Relaxed structures: I4/mmm SnF4(001) on Pm-3m BaZrO3(100)

1 cell of SnF4(001) on 1 of BaZrO3(100), with [010] along [010]; the film is strained by +3.2% and +3.2% in the plane and −0.6% along its normal. The learned potential PET-MAD placed the film on the substrate, for up to three pairs of terminations. DFT then relaxed up to 6 Å on each side of the interface, with the rest of the substrate held and the rest of the film rigid, and the same atoms of each slab alone.

The interface (Ba5F20O15Sn5Zr5), relaxed in r2SCAN+rVV10:
50
Lattice="4.1947 0 0 0 4.1947 0 0 0 53.76" pbc="T T F"
O 2.089 2.092 6.788
Ba 0.007 0.002 6.938
Zr 2.098 2.097 8.829
O 4.193 2.091 8.855
O 2.095 4.192 8.855
O 2.097 2.096 10.98
Ba 0 4.194 11.002
O 2.097 0 13.069
O 0 2.097 13.069
Zr 2.097 2.097 13.069
Ba 0 0 15.167
O 2.097 2.097 15.167
O 2.097 0 17.264
O 0 2.097 17.264
Zr 2.097 2.097 17.264
Ba 0 0 19.361
O 2.097 2.097 19.361
O 2.098 0.002 21.448
O 0.001 2.1 21.448
Zr 2.098 2.099 21.446
Ba 0.002 0.004 23.59
O 2.1 2.102 23.561
O 2.1 0.006 25.544
O 0.003 2.103 25.544
Zr 2.1 2.103 25.579
F 2.112 2.128 27.886
F 2.118 0.039 29.707
F 0.019 2.139 29.709
Sn 2.116 2.136 29.815
F 0.023 0.046 31.689
F 2.118 2.14 31.707
Sn 0.023 0.046 33.583
F 2.12 0.046 33.58
F 0.023 2.143 33.582
F 0.023 0.046 35.474
F 2.12 2.143 35.471
F 2.12 0.046 37.362
F 0.023 2.143 37.359
Sn 2.12 2.143 37.362
F 0.022 0.046 39.25
F 2.121 2.144 39.254
Sn 0.023 0.046 41.142
F 2.12 0.046 41.139
F 0.023 2.143 41.141
F 0.022 0.048 43.025
F 2.117 2.146 43.171
F 2.117 0.044 45.066
F 0.018 2.14 45.065
Sn 2.116 2.139 45.054
F 2.11 2.143 46.926

The interface (Ba5F20O15Sn5Zr5), relaxed in r2SCAN+rVV10:
50
Lattice="4.1947 0 0 0 4.1947 0 0 0 53.76" pbc="T T F"
O 0.002 2.095 6.634
O 2.101 4.192 6.635
Zr 2.095 2.093 6.661
O 2.1 2.096 8.644
Ba 4.193 4.192 8.569
O 0.001 2.095 10.755
Zr 2.095 2.096 10.764
O 2.1 4.194 10.756
Ba 0 0 12.839
O 2.097 2.097 12.839
O 2.097 0 14.936
O 0 2.097 14.936
Zr 2.097 2.097 14.936
Ba 0 0 17.034
O 2.097 2.097 17.034
O 2.097 0 19.131
O 0 2.097 19.131
Zr 2.097 2.097 19.131
Ba 0 0.001 21.227
O 2.099 2.1 21.213
O 2.097 0.003 23.321
O 0.002 2.098 23.321
Zr 2.098 2.099 23.375
Ba 4.193 4.193 25.346
O 2.106 2.109 25.396
F 0.158 0.213 28.069
F 2.261 0.222 29.886
F 0.164 2.317 29.886
Sn 0.165 0.221 29.982
F 0.166 0.224 31.871
F 2.264 2.323 31.859
F 2.265 0.226 33.753
F 0.167 2.323 33.75
Sn 2.264 2.323 33.753
F 0.167 0.226 35.641
F 2.265 2.323 35.645
Sn 0.167 0.226 37.533
F 2.265 0.226 37.53
F 0.167 2.323 37.532
F 0.168 0.226 39.424
F 2.264 2.323 39.421
F 2.265 0.226 41.312
F 0.167 2.323 41.309
Sn 2.264 2.323 41.312
F 2.264 2.325 43.196
F 0.164 0.229 43.341
Sn 0.163 0.221 45.224
F 2.26 0.223 45.236
F 0.164 2.321 45.236
F 0.157 0.225 47.096
